Relaxed structures from a DFT study of the Pt vacancy on Al/Pt-terminated fluorite PtAl2(110)

They can include metastable forms and reference structures, such as a clean host or a free molecule. Learned potentials proposed many of the starting structures, and made any amorphous part.

A slab (Al60Pt29), relaxed in r2SCAN with the first 36 atoms held:
89
Lattice="12.5275 0 0 0 11.8111 0 0 0 23" pbc="T T F"
Pt 0 0 6.5
Pt 4.176 0 6.5
Pt 8.352 0 6.5
Al 2.088 1.476 6.5
Al 6.264 1.476 6.5
Al 10.44 1.476 6.5
Al 2.088 4.429 6.5
Al 6.264 4.429 6.5
Al 10.44 4.429 6.5
Pt 0 5.906 6.5
Pt 4.176 5.906 6.5
Pt 8.352 5.906 6.5
Al 2.088 7.382 6.5
Al 6.264 7.382 6.5
Al 10.44 7.382 6.5
Al 2.088 10.335 6.5
Al 6.264 10.335 6.5
Al 10.44 10.335 6.5
Al 0 1.476 8.588
Al 4.176 1.476 8.588
Al 8.352 1.476 8.588
Pt 2.088 2.953 8.588
Pt 6.264 2.953 8.588
Pt 10.44 2.953 8.588
Al 0 4.429 8.588
Al 4.176 4.429 8.588
Al 8.352 4.429 8.588
Al 0 7.382 8.588
Al 4.176 7.382 8.588
Al 8.352 7.382 8.588
Pt 2.088 8.858 8.588
Pt 6.264 8.858 8.588
Pt 10.44 8.858 8.588
Al 0 10.335 8.588
Al 4.176 10.335 8.588
Al 8.352 10.335 8.588
Pt 0 0 10.643
Pt 8.349 0.006 10.64
Pt 4.178 11.805 10.64
Al 2.096 1.477 10.65
Al 6.268 1.479 10.671
Al 10.442 1.472 10.68
Al 2.093 4.437 10.671
Al 6.255 4.434 10.679
Al 10.453 4.399 10.714
Pt 0 5.906 10.67
Pt 4.165 5.928 10.657
Pt 8.362 5.883 10.657
Al 2.074 7.412 10.714
Al 6.272 7.378 10.679
Al 10.434 7.374 10.671
Al 2.086 10.339 10.68
Al 6.259 10.332 10.671
Al 10.431 10.334 10.65
Al 0.117 1.415 12.743
Al 4.202 1.471 12.686
Al 8.342 1.456 12.725
Al 0.026 4.417 12.737
Al 4.166 4.446 12.722
Al 8.397 4.405 12.73
Al 4.13 7.406 12.73
Al 8.361 7.365 12.722
Al 12.501 7.394 12.737
Al 8.325 10.34 12.686
Al 4.186 10.355 12.726
Al 12.41 10.394 12.741
Pt 2.106 2.939 12.767
Pt 6.281 2.96 12.796
Pt 6.246 8.851 12.796
Pt 10.421 8.871 12.767
Pt 10.494 2.865 12.861
Pt 2.033 8.946 12.861
Al 10.586 0.947 14.444
Al 1.938 10.871 14.437
Al 6.271 1.364 14.72
Al 6.264 4.527 14.717
Al 10.449 4.565 14.672
Pt 4.171 5.903 14.748
Pt 8.356 5.908 14.748
Al 2.078 7.246 14.672
Al 6.263 7.283 14.717
Al 6.255 10.447 14.72
Pt 4.169 0.048 14.758
Al 2.089 4.478 14.82
Pt 0 5.906 14.75
Al 10.437 7.333 14.82
Pt 8.357 11.764 14.758
Al 2.391 1.731 14.932
Al 10.139 10.085 14.93

A slab (Al60Pt29), relaxed in r2SCAN with the first 36 atoms held:
89
Lattice="12.5275 0 0 0 11.8111 0 0 0 23" pbc="T T F"
Pt 0 0 6.5
Pt 4.176 0 6.5
Pt 8.352 0 6.5
Al 2.088 1.476 6.5
Al 6.264 1.476 6.5
Al 10.44 1.476 6.5
Al 2.088 4.429 6.5
Al 6.264 4.429 6.5
Al 10.44 4.429 6.5
Pt 0 5.906 6.5
Pt 4.176 5.906 6.5
Pt 8.352 5.906 6.5
Al 2.088 7.382 6.5
Al 6.264 7.382 6.5
Al 10.44 7.382 6.5
Al 2.088 10.335 6.5
Al 6.264 10.335 6.5
Al 10.44 10.335 6.5
Al 0 1.476 8.588
Al 4.176 1.476 8.588
Al 8.352 1.476 8.588
Pt 2.088 2.953 8.588
Pt 6.264 2.953 8.588
Pt 10.44 2.953 8.588
Al 0 4.429 8.588
Al 4.176 4.429 8.588
Al 8.352 4.429 8.588
Al 0 7.382 8.588
Al 4.176 7.382 8.588
Al 8.352 7.382 8.588
Pt 2.088 8.858 8.588
Pt 6.264 8.858 8.588
Pt 10.44 8.858 8.588
Al 0 10.335 8.588
Al 4.176 10.335 8.588
Al 8.352 10.335 8.588
Pt 4.176 0 10.643
Pt 12.525 0.006 10.64
Pt 8.354 11.805 10.64
Al 2.09 1.472 10.68
Al 6.272 1.477 10.65
Al 10.444 1.479 10.671
Al 2.102 4.399 10.714
Al 6.269 4.437 10.671
Al 10.431 4.433 10.679
Pt 0.01 5.883 10.657
Pt 4.176 5.906 10.67
Pt 8.341 5.928 10.657
Al 2.083 7.374 10.671
Al 6.25 7.412 10.714
Al 10.448 7.378 10.679
Al 2.08 10.334 10.65
Al 6.261 10.34 10.68
Al 10.435 10.332 10.671
Al 4.293 1.416 12.743
Al 8.378 1.471 12.686
Al 12.518 1.455 12.726
Al 0.045 4.405 12.73
Al 4.202 4.417 12.737
Al 8.343 4.446 12.722
Al 0.009 7.365 12.722
Al 4.15 7.394 12.737
Al 8.306 7.406 12.73
Al 12.501 10.34 12.686
Al 4.059 10.395 12.743
Al 8.361 10.356 12.726
Pt 6.282 2.94 12.767
Pt 10.457 2.959 12.796
Pt 2.07 8.871 12.767
Pt 10.422 8.852 12.796
Pt 2.142 2.865 12.861
Pt 6.209 8.946 12.861
Al 2.236 0.943 14.44
Al 6.115 10.867 14.442
Al 10.448 1.364 14.721
Al 10.44 4.528 14.717
Al 2.097 4.565 14.672
Pt 0.005 5.908 14.748
Pt 8.347 5.903 14.748
Al 6.254 7.247 14.672
Al 10.439 7.283 14.717
Al 10.431 10.447 14.72
Pt 8.345 0.047 14.758
Al 6.266 4.478 14.819
Pt 4.176 5.906 14.75
Al 2.086 7.333 14.82
Pt 0.006 11.763 14.758
Al 6.565 1.728 14.93
Al 1.786 10.082 14.931

A slab (Al60Pt29), relaxed in r2SCAN with the first 36 atoms held:
89
Lattice="12.5275 0 0 0 11.8111 0 0 0 23" pbc="T T F"
Pt 0 0 6.5
Pt 4.176 0 6.5
Pt 8.352 0 6.5
Al 2.088 1.476 6.5
Al 6.264 1.476 6.5
Al 10.44 1.476 6.5
Al 2.088 4.429 6.5
Al 6.264 4.429 6.5
Al 10.44 4.429 6.5
Pt 0 5.906 6.5
Pt 4.176 5.906 6.5
Pt 8.352 5.906 6.5
Al 2.088 7.382 6.5
Al 6.264 7.382 6.5
Al 10.44 7.382 6.5
Al 2.088 10.335 6.5
Al 6.264 10.335 6.5
Al 10.44 10.335 6.5
Al 0 1.476 8.588
Al 4.176 1.476 8.588
Al 8.352 1.476 8.588
Pt 2.088 2.953 8.588
Pt 6.264 2.953 8.588
Pt 10.44 2.953 8.588
Al 0 4.429 8.588
Al 4.176 4.429 8.588
Al 8.352 4.429 8.588
Al 0 7.382 8.588
Al 4.176 7.382 8.588
Al 8.352 7.382 8.588
Pt 2.088 8.858 8.588
Pt 6.264 8.858 8.588
Pt 10.44 8.858 8.588
Al 0 10.335 8.588
Al 4.176 10.335 8.588
Al 8.352 10.335 8.588
Pt 8.342 5.917 10.648
Pt 12.525 11.808 10.646
Pt 4.178 0.001 10.652
Al 2.087 1.457 10.664
Al 6.259 1.478 10.677
Al 10.441 1.476 10.671
Al 2.091 4.425 10.686
Al 6.263 4.433 10.672
Al 10.435 4.444 10.661
Pt 0.01 5.904 10.662
Pt 4.173 5.901 10.653
Al 2.092 7.391 10.686
Al 6.255 7.391 10.688
Al 10.442 7.386 10.685
Al 2.085 10.328 10.671
Al 6.264 10.333 10.678
Al 10.444 10.33 10.685
Pt 8.351 11.809 10.652
Al 0.005 1.494 12.72
Al 4.138 1.475 12.742
Al 8.365 1.477 12.712
Pt 2.08 2.953 12.745
Al 4.176 4.426 12.723
Al 12.514 4.431 12.734
Al 8.35 4.457 12.722
Al 0.011 7.383 12.732
Al 4.164 7.384 12.72
Al 8.355 7.385 12.727
Al 4.179 10.35 12.719
Al 8.356 10.345 12.726
Pt 6.268 2.962 12.792
Pt 10.423 2.976 12.756
Pt 2.082 8.878 12.799
Pt 6.26 8.871 12.807
Pt 10.452 8.859 12.809
Al 0.019 10.388 12.767
Pt 8.383 0.039 14.744
Al 6.308 1.421 14.728
Al 2.088 4.542 14.652
Al 6.269 4.521 14.747
Al 2.085 7.308 14.733
Al 6.258 7.286 14.721
Al 10.439 7.266 14.717
Al 2.164 10.435 14.731
Al 6.276 10.483 14.704
Al 10.474 10.51 14.655
Pt 4.229 11.803 14.736
Al 10.441 1.491 14.779
Al 10.424 4.492 14.76
Pt 4.173 5.907 14.752
Pt 8.348 5.907 14.764
Pt 12.523 5.897 14.765
Al 0.17 0.19 15.08

A slab (Al60Pt29), relaxed in r2SCAN with the first 36 atoms held:
89
Lattice="12.5275 0 0 0 11.8111 0 0 0 23" pbc="T T F"
Pt 0 0 6.5
Pt 4.176 0 6.5
Pt 8.352 0 6.5
Al 2.088 1.476 6.5
Al 6.264 1.476 6.5
Al 10.44 1.476 6.5
Al 2.088 4.429 6.5
Al 6.264 4.429 6.5
Al 10.44 4.429 6.5
Pt 0 5.906 6.5
Pt 4.176 5.906 6.5
Pt 8.352 5.906 6.5
Al 2.088 7.382 6.5
Al 6.264 7.382 6.5
Al 10.44 7.382 6.5
Al 2.088 10.335 6.5
Al 6.264 10.335 6.5
Al 10.44 10.335 6.5
Al 0 1.476 8.588
Al 4.176 1.476 8.588
Al 8.352 1.476 8.588
Pt 2.088 2.953 8.588
Pt 6.264 2.953 8.588
Pt 10.44 2.953 8.588
Al 0 4.429 8.588
Al 4.176 4.429 8.588
Al 8.352 4.429 8.588
Al 0 7.382 8.588
Al 4.176 7.382 8.588
Al 8.352 7.382 8.588
Pt 2.088 8.858 8.588
Pt 6.264 8.858 8.588
Pt 10.44 8.858 8.588
Al 0 10.335 8.588
Al 4.176 10.335 8.588
Al 8.352 10.335 8.588
Al 6.253 1.482 10.61
Al 10.447 1.47 10.644
Al 6.267 10.314 10.623
Pt 8.348 11.808 10.648
Pt 12.523 11.798 10.634
Al 2.095 1.463 10.659
Al 2.086 4.426 10.678
Al 6.25 4.419 10.712
Al 10.454 4.456 10.65
Pt 0.024 5.929 10.658
Pt 4.169 5.903 10.665
Pt 8.339 5.901 10.66
Al 2.1 7.412 10.718
Al 6.257 7.374 10.686
Al 10.442 7.376 10.68
Al 2.084 10.337 10.686
Al 10.444 10.322 10.675
Pt 4.187 11.808 10.671
Al 12.491 1.466 12.68
Al 8.395 1.562 12.659
Pt 10.45 2.986 12.737
Al 0.028 4.433 12.711
Al 4.165 4.404 12.721
Al 8.329 4.433 12.722
Al 0.02 7.383 12.741
Al 4.193 7.379 12.735
Al 8.317 7.363 12.738
Al 4.172 10.32 12.74
Al 8.4 10.285 12.685
Al 12.485 10.347 12.732
Pt 2.1 2.909 12.78
Pt 6.236 2.899 12.768
Pt 10.447 8.824 12.812
Pt 6.256 8.89 12.763
Pt 6.284 0.016 12.94
Al 4.116 1.407 12.87
Pt 2.096 8.919 12.878
Al 2.083 10.825 14.473
Al 6.25 4.538 14.639
Al 10.307 10.547 14.62
Pt 12.389 0.08 14.746
Pt 4.173 5.876 14.742
Al 2.091 7.214 14.678
Al 10.435 7.223 14.7
Al 10.35 1.521 14.809
Al 2.085 4.444 14.825
Al 10.438 4.462 14.766
Pt 0.002 5.858 14.756
Pt 8.335 5.88 14.759
Al 6.245 7.328 14.805
Al 1.735 1.666 14.907
Al 8.03 0.237 14.958
Al 6.514 10.048 14.964

A slab (Al60Pt29), relaxed in r2SCAN with the first 36 atoms held:
89
Lattice="12.5275 0 0 0 11.8111 0 0 0 23" pbc="T T F"
Pt 0 0 6.5
Pt 4.176 0 6.5
Pt 8.352 0 6.5
Al 2.088 1.476 6.5
Al 6.264 1.476 6.5
Al 10.44 1.476 6.5
Al 2.088 4.429 6.5
Al 6.264 4.429 6.5
Al 10.44 4.429 6.5
Pt 0 5.906 6.5
Pt 4.176 5.906 6.5
Pt 8.352 5.906 6.5
Al 2.088 7.382 6.5
Al 6.264 7.382 6.5
Al 10.44 7.382 6.5
Al 2.088 10.335 6.5
Al 6.264 10.335 6.5
Al 10.44 10.335 6.5
Al 0 1.476 8.588
Al 4.176 1.476 8.588
Al 8.352 1.476 8.588
Pt 2.088 2.953 8.588
Pt 6.264 2.953 8.588
Pt 10.44 2.953 8.588
Al 0 4.429 8.588
Al 4.176 4.429 8.588
Al 8.352 4.429 8.588
Al 0 7.382 8.588
Al 4.176 7.382 8.588
Al 8.352 7.382 8.588
Pt 2.088 8.858 8.588
Pt 6.264 8.858 8.588
Pt 10.44 8.858 8.588
Al 0 10.335 8.588
Al 4.176 10.335 8.588
Al 8.352 10.335 8.588
Al 2.063 1.477 10.625
Al 6.279 1.5 10.624
Al 2.081 4.463 10.648
Al 2.059 10.323 10.644
Al 6.278 10.306 10.623
Pt 0 11.801 10.628
Pt 4.167 11.809 10.596
Al 10.436 1.467 10.662
Al 6.28 4.396 10.739
Al 10.427 4.426 10.694
Pt 4.207 5.902 10.677
Pt 8.343 5.913 10.69
Pt 12.502 5.93 10.663
Al 2.095 7.371 10.676
Al 6.273 7.411 10.739
Al 10.42 7.417 10.733
Al 10.447 10.339 10.691
Pt 8.346 11.804 10.673
Al 4.088 1.527 12.542
Al 4.116 10.247 12.509
Al 0.054 1.466 12.668
Pt 2.076 2.991 12.738
Al 4.213 4.435 12.749
Al 12.505 4.442 12.716
Al 12.514 7.394 12.744
Al 0.098 10.362 12.735
Al 8.436 1.429 12.835
Pt 10.441 2.908 12.803
Al 8.331 4.393 12.753
Al 4.206 7.353 12.757
Al 8.326 7.408 12.768
Pt 2.089 8.831 12.797
Al 8.377 10.321 12.778
Pt 6.255 2.839 12.881
Pt 6.246 8.943 12.884
Pt 10.452 8.945 12.901
Pt 6.296 11.809 12.867
Al 10.588 10.845 14.499
Pt 0.328 0.098 14.727
Al 2.088 7.24 14.707
Al 10.422 7.208 14.678
Al 2.44 10.51 14.687
Al 2.437 1.484 14.792
Al 10.423 4.446 14.829
Al 2.091 4.475 14.757
Al 6.25 4.455 14.769
Pt 4.188 5.882 14.789
Pt 8.326 5.869 14.763
Pt 12.518 5.866 14.76
Al 6.252 7.305 14.762
Al 5.282 1.349 14.91
Al 10.917 1.656 14.924
Al 5.303 10.429 14.9

A slab (Al60Pt29), relaxed in r2SCAN with the first 36 atoms held:
89
Lattice="12.5275 0 0 0 11.8111 0 0 0 23" pbc="T T F"
Pt 0 0 6.5
Pt 4.176 0 6.5
Pt 8.352 0 6.5
Al 2.088 1.476 6.5
Al 6.264 1.476 6.5
Al 10.44 1.476 6.5
Al 2.088 4.429 6.5
Al 6.264 4.429 6.5
Al 10.44 4.429 6.5
Pt 0 5.906 6.5
Pt 4.176 5.906 6.5
Pt 8.352 5.906 6.5
Al 2.088 7.382 6.5
Al 6.264 7.382 6.5
Al 10.44 7.382 6.5
Al 2.088 10.335 6.5
Al 6.264 10.335 6.5
Al 10.44 10.335 6.5
Al 0 1.476 8.588
Al 4.176 1.476 8.588
Al 8.352 1.476 8.588
Pt 2.088 2.953 8.588
Pt 6.264 2.953 8.588
Pt 10.44 2.953 8.588
Al 0 4.429 8.588
Al 4.176 4.429 8.588
Al 8.352 4.429 8.588
Al 0 7.382 8.588
Al 4.176 7.382 8.588
Al 8.352 7.382 8.588
Pt 2.088 8.858 8.588
Pt 6.264 8.858 8.588
Pt 10.44 8.858 8.588
Al 0 10.335 8.588
Al 4.176 10.335 8.588
Al 8.352 10.335 8.588
Al 6.249 1.5 10.623
Al 10.465 1.476 10.626
Al 10.447 4.463 10.649
Al 6.25 10.306 10.623
Al 10.47 10.323 10.643
Pt 0.001 11.801 10.628
Pt 8.36 11.809 10.597
Al 2.092 1.467 10.661
Al 2.101 4.426 10.694
Al 6.248 4.396 10.738
Pt 0.026 5.929 10.663
Pt 4.185 5.913 10.69
Pt 8.321 5.902 10.677
Al 2.108 7.417 10.733
Al 6.255 7.411 10.74
Al 10.434 7.37 10.676
Al 2.081 10.339 10.691
Pt 4.182 11.804 10.673
Al 8.439 1.526 12.542
Al 8.413 10.246 12.51
Al 12.474 1.466 12.668
Pt 10.452 2.99 12.738
Al 0.023 4.442 12.717
Al 8.316 4.435 12.748
Al 0.015 7.394 12.744
Al 12.431 10.362 12.735
Al 4.093 1.43 12.833
Pt 2.088 2.908 12.803
Al 4.198 4.394 12.753
Al 4.203 7.408 12.768
Al 8.323 7.353 12.758
Pt 10.441 8.83 12.797
Al 4.152 10.32 12.777
Pt 6.232 -0.001 12.868
Pt 6.272 2.84 12.88
Pt 2.077 8.944 12.902
Pt 6.283 8.943 12.885
Al 1.94 10.845 14.499
Pt 12.201 0.099 14.727
Al 2.107 7.207 14.678
Al 10.441 7.241 14.708
Al 10.09 10.508 14.688
Al 10.091 1.483 14.791
Al 2.105 4.445 14.829
Al 6.279 4.454 14.77
Al 10.438 4.475 14.757
Pt 0.011 5.866 14.76
Pt 4.203 5.868 14.763
Pt 8.341 5.881 14.789
Al 6.277 7.303 14.761
Al 7.241 1.357 14.911
Al 1.612 1.656 14.924
Al 7.231 10.437 14.901

A slab (Al60Pt29), relaxed in r2SCAN with the first 36 atoms held:
89
Lattice="12.5275 0 0 0 11.8111 0 0 0 23" pbc="T T F"
Pt 0 0 6.5
Pt 4.176 0 6.5
Pt 8.352 0 6.5
Al 2.088 1.476 6.5
Al 6.264 1.476 6.5
Al 10.44 1.476 6.5
Al 2.088 4.429 6.5
Al 6.264 4.429 6.5
Al 10.44 4.429 6.5
Pt 0 5.906 6.5
Pt 4.176 5.906 6.5
Pt 8.352 5.906 6.5
Al 2.088 7.382 6.5
Al 6.264 7.382 6.5
Al 10.44 7.382 6.5
Al 2.088 10.335 6.5
Al 6.264 10.335 6.5
Al 10.44 10.335 6.5
Al 0 1.476 8.588
Al 4.176 1.476 8.588
Al 8.352 1.476 8.588
Pt 2.088 2.953 8.588
Pt 6.264 2.953 8.588
Pt 10.44 2.953 8.588
Al 0 4.429 8.588
Al 4.176 4.429 8.588
Al 8.352 4.429 8.588
Al 0 7.382 8.588
Al 4.176 7.382 8.588
Al 8.352 7.382 8.588
Pt 2.088 8.858 8.588
Pt 6.264 8.858 8.588
Pt 10.44 8.858 8.588
Al 0 10.335 8.588
Al 4.176 10.335 8.588
Al 8.352 10.335 8.588
Pt 0 0 10.643
Pt 4.178 0.006 10.64
Pt 8.349 11.805 10.64
Al 2.086 1.472 10.68
Al 6.26 1.479 10.671
Al 10.432 1.477 10.65
Al 2.074 4.399 10.714
Al 6.272 4.433 10.679
Al 10.434 4.437 10.671
Pt 0 5.906 10.67
Pt 4.166 5.883 10.657
Pt 8.362 5.928 10.657
Al 2.094 7.374 10.671
Al 6.255 7.378 10.679
Al 10.454 7.412 10.714
Al 2.096 10.334 10.65
Al 6.268 10.332 10.671
Al 10.442 10.339 10.68
Al 12.411 1.416 12.743
Al 4.186 1.456 12.726
Al 8.326 1.471 12.686
Al 4.131 4.405 12.73
Al 8.361 4.446 12.722
Al 12.501 4.417 12.737
Al 0.027 7.394 12.737
Al 4.167 7.365 12.722
Al 8.397 7.406 12.73
Al 4.202 10.34 12.686
Al 0.117 10.394 12.742
Al 8.342 10.355 12.725
Pt 10.422 2.939 12.767
Pt 6.247 2.959 12.796
Pt 2.106 8.871 12.767
Pt 6.282 8.851 12.796
Pt 2.033 2.865 12.861
Pt 10.494 8.946 12.861
Al 1.941 0.944 14.441
Al 10.588 10.867 14.441
Al 6.256 1.364 14.721
Al 6.264 4.528 14.717
Al 2.079 4.565 14.672
Pt 4.171 5.908 14.748
Pt 8.357 5.903 14.748
Al 10.449 7.246 14.672
Al 6.264 7.283 14.717
Al 6.272 10.447 14.72
Pt 8.358 0.047 14.758
Al 10.438 4.478 14.82
Pt 0 5.906 14.75
Al 2.09 7.333 14.82
Pt 4.17 11.763 14.759
Al 10.139 1.728 14.931
Al 2.391 10.082 14.931

A slab (Al60Pt29), relaxed in r2SCAN with the first 36 atoms held:
89
Lattice="12.5275 0 0 0 11.8111 0 0 0 23" pbc="T T F"
Pt 0 0 6.5
Pt 4.176 0 6.5
Pt 8.352 0 6.5
Al 2.088 1.476 6.5
Al 6.264 1.476 6.5
Al 10.44 1.476 6.5
Al 2.088 4.429 6.5
Al 6.264 4.429 6.5
Al 10.44 4.429 6.5
Pt 0 5.906 6.5
Pt 4.176 5.906 6.5
Pt 8.352 5.906 6.5
Al 2.088 7.382 6.5
Al 6.264 7.382 6.5
Al 10.44 7.382 6.5
Al 2.088 10.335 6.5
Al 6.264 10.335 6.5
Al 10.44 10.335 6.5
Al 0 1.476 8.588
Al 4.176 1.476 8.588
Al 8.352 1.476 8.588
Pt 2.088 2.953 8.588
Pt 6.264 2.953 8.588
Pt 10.44 2.953 8.588
Al 0 4.429 8.588
Al 4.176 4.429 8.588
Al 8.352 4.429 8.588
Al 0 7.382 8.588
Al 4.176 7.382 8.588
Al 8.352 7.382 8.588
Pt 2.088 8.858 8.588
Pt 6.264 8.858 8.588
Pt 10.44 8.858 8.588
Al 0 10.335 8.588
Al 4.176 10.335 8.588
Al 8.352 10.335 8.588
Al 2.098 1.492 10.624
Al 2.089 10.319 10.612
Pt 8.356 11.809 10.635
Pt 0.005 0.001 10.652
Al 6.256 1.468 10.661
Al 10.438 1.48 10.661
Al 2.104 4.428 10.689
Al 6.26 4.429 10.679
Al 10.427 4.448 10.663
Pt 0.014 5.9 10.661
Pt 4.181 5.92 10.662
Pt 8.329 5.917 10.657
Al 2.092 7.382 10.706
Al 6.26 7.411 10.71
Al 10.435 7.369 10.666
Al 6.266 10.342 10.685
Al 10.431 10.333 10.662
Pt 4.165 11.803 10.673
Al 8.374 1.471 12.69
Al 12.478 1.52 12.696
Al 0.055 4.428 12.73
Al 4.173 4.422 12.717
Al 8.328 4.442 12.722
Al 4.175 7.395 12.729
Al 8.329 7.388 12.732
Al 12.525 7.356 12.733
Al 12.484 10.24 12.672
Al 8.4 10.356 12.728
Pt 2.131 2.892 12.765
Pt 6.256 2.928 12.783
Pt 10.438 2.99 12.776
Pt 10.421 8.828 12.772
Pt 2.078 8.869 12.762
Al 4.149 10.305 12.762
Al 4.269 1.388 12.85
Pt 6.253 8.923 12.869
Pt 2.061 11.793 12.931
Al 6.27 10.783 14.493
Al 2.098 7.214 14.623
Al 10.563 1.357 14.671
Al 10.44 4.526 14.724
Pt 4.18 5.867 14.74
Al 6.264 7.225 14.682
Al 10.435 7.291 14.745
Pt 8.475 0.051 14.75
Al 2.107 4.432 14.815
Al 6.265 4.449 14.819
Pt 0.013 5.882 14.762
Pt 8.347 5.89 14.76
Al 10.502 10.373 14.767
Al 6.542 1.606 14.873
Al 1.938 1.705 14.963
Al 0.3 11.612 14.959

A slab (Al60Pt29), relaxed in r2SCAN with the first 36 atoms held:
89
Lattice="12.5275 0 0 0 11.8111 0 0 0 23" pbc="T T F"
Pt 0 0 6.5
Pt 4.176 0 6.5
Pt 8.352 0 6.5
Al 2.088 1.476 6.5
Al 6.264 1.476 6.5
Al 10.44 1.476 6.5
Al 2.088 4.429 6.5
Al 6.264 4.429 6.5
Al 10.44 4.429 6.5
Pt 0 5.906 6.5
Pt 4.176 5.906 6.5
Pt 8.352 5.906 6.5
Al 2.088 7.382 6.5
Al 6.264 7.382 6.5
Al 10.44 7.382 6.5
Al 2.088 10.335 6.5
Al 6.264 10.335 6.5
Al 10.44 10.335 6.5
Al 0 1.476 8.588
Al 4.176 1.476 8.588
Al 8.352 1.476 8.588
Pt 2.088 2.953 8.588
Pt 6.264 2.953 8.588
Pt 10.44 2.953 8.588
Al 0 4.429 8.588
Al 4.176 4.429 8.588
Al 8.352 4.429 8.588
Al 0 7.382 8.588
Al 4.176 7.382 8.588
Al 8.352 7.382 8.588
Pt 2.088 8.858 8.588
Pt 6.264 8.858 8.588
Pt 10.44 8.858 8.588
Al 0 10.335 8.588
Al 4.176 10.335 8.588
Al 8.352 10.335 8.588
Pt 8.35 0.003 10.647
Pt 12.522 0.013 10.634
Al 6.268 1.498 10.623
Al 6.254 10.329 10.61
Al 10.447 10.34 10.644
Pt 4.188 0.003 10.671
Al 2.085 1.473 10.685
Al 10.445 1.49 10.675
Al 2.1 4.399 10.718
Al 6.256 4.437 10.686
Al 10.441 4.434 10.682
Pt 0.023 5.881 10.659
Pt 4.169 5.908 10.665
Pt 8.339 5.91 10.66
Al 2.086 7.385 10.677
Al 6.251 7.393 10.712
Al 10.454 7.355 10.651
Al 2.095 10.348 10.659
Al 4.173 1.491 12.74
Al 8.4 1.525 12.684
Al 12.485 1.464 12.732
Al 0.02 4.427 12.741
Al 4.193 4.431 12.735
Al 8.318 4.449 12.739
Al 0.027 7.378 12.711
Al 4.165 7.408 12.721
Al 8.329 7.379 12.722
Pt 10.45 8.826 12.737
Al 8.397 10.251 12.66
Al 12.491 10.344 12.679
Pt 6.257 2.921 12.763
Pt 10.446 2.985 12.814
Pt 2.099 8.902 12.779
Pt 6.237 8.913 12.769
Pt 2.096 2.891 12.877
Al 4.117 10.402 12.868
Pt 6.284 11.796 12.937
Al 2.084 0.984 14.472
Al 10.305 1.26 14.62
Al 6.25 7.273 14.638
Al 2.091 4.596 14.678
Al 10.435 4.59 14.698
Pt 4.174 5.934 14.741
Pt 12.389 11.729 14.745
Al 6.246 4.483 14.805
Pt 8.334 5.932 14.76
Pt 0.003 5.952 14.756
Al 10.438 7.35 14.767
Al 2.086 7.366 14.825
Al 10.347 10.289 14.812
Al 1.738 10.145 14.905
Al 6.523 1.767 14.964
Al 8.028 11.571 14.959

A slab (Al60Pt29), relaxed in r2SCAN with the first 36 atoms held:
89
Lattice="12.5275 0 0 0 11.8111 0 0 0 23" pbc="T T F"
Pt 0 0 6.5
Pt 4.176 0 6.5
Pt 8.352 0 6.5
Al 2.088 1.476 6.5
Al 6.264 1.476 6.5
Al 10.44 1.476 6.5
Al 2.088 4.429 6.5
Al 6.264 4.429 6.5
Al 10.44 4.429 6.5
Pt 0 5.906 6.5
Pt 4.176 5.906 6.5
Pt 8.352 5.906 6.5
Al 2.088 7.382 6.5
Al 6.264 7.382 6.5
Al 10.44 7.382 6.5
Al 2.088 10.335 6.5
Al 6.264 10.335 6.5
Al 10.44 10.335 6.5
Al 0 1.476 8.588
Al 4.176 1.476 8.588
Al 8.352 1.476 8.588
Pt 2.088 2.953 8.588
Pt 6.264 2.953 8.588
Pt 10.44 2.953 8.588
Al 0 4.429 8.588
Al 4.176 4.429 8.588
Al 8.352 4.429 8.588
Al 0 7.382 8.588
Al 4.176 7.382 8.588
Al 8.352 7.382 8.588
Pt 2.088 8.858 8.588
Pt 6.264 8.858 8.588
Pt 10.44 8.858 8.588
Al 0 10.335 8.588
Al 4.176 10.335 8.588
Al 8.352 10.335 8.588
Al 2.081 1.471 10.644
Al 6.274 1.482 10.61
Al 6.26 10.313 10.623
Pt 0.006 11.798 10.634
Pt 4.179 11.808 10.648
Al 10.433 1.463 10.659
Al 6.277 4.419 10.712
Al 10.442 4.426 10.677
Al 2.074 4.456 10.651
Pt 4.189 5.901 10.66
Pt 8.359 5.903 10.665
Pt 12.504 5.93 10.659
Al 2.087 7.377 10.681
Al 6.271 7.374 10.686
Al 10.428 7.413 10.718
Al 2.083 10.322 10.675
Al 10.443 10.338 10.685
Pt 8.341 11.808 10.671
Al 0.038 1.467 12.679
Al 4.133 1.561 12.659
Pt 2.078 2.985 12.738
Al 4.2 4.433 12.722
Al 8.364 4.403 12.721
Al 12.501 4.433 12.711
Al 4.211 7.362 12.738
Al 8.335 7.38 12.735
Al 12.509 7.384 12.741
Al 0.043 10.347 12.732
Al 4.128 10.285 12.684
Al 8.356 10.32 12.74
Pt 6.292 2.898 12.769
Pt 10.43 2.909 12.78
Pt 2.083 8.826 12.813
Pt 6.271 8.89 12.764
Pt 6.244 0.015 12.937
Al 8.412 1.407 12.871
Pt 10.432 8.92 12.877
Al 10.444 10.829 14.472
Al 6.278 4.538 14.638
Al 2.223 10.55 14.62
Pt 0.14 0.082 14.746
Pt 8.355 5.876 14.741
Al 2.094 7.223 14.699
Al 10.438 7.215 14.678
Al 2.181 1.522 14.812
Al 10.443 4.445 14.825
Al 2.09 4.463 14.766
Pt 4.194 5.88 14.759
Pt 12.526 5.859 14.756
Al 6.283 7.328 14.805
Al 10.791 1.666 14.906
Al 4.501 0.24 14.959
Al 6.013 10.046 14.964
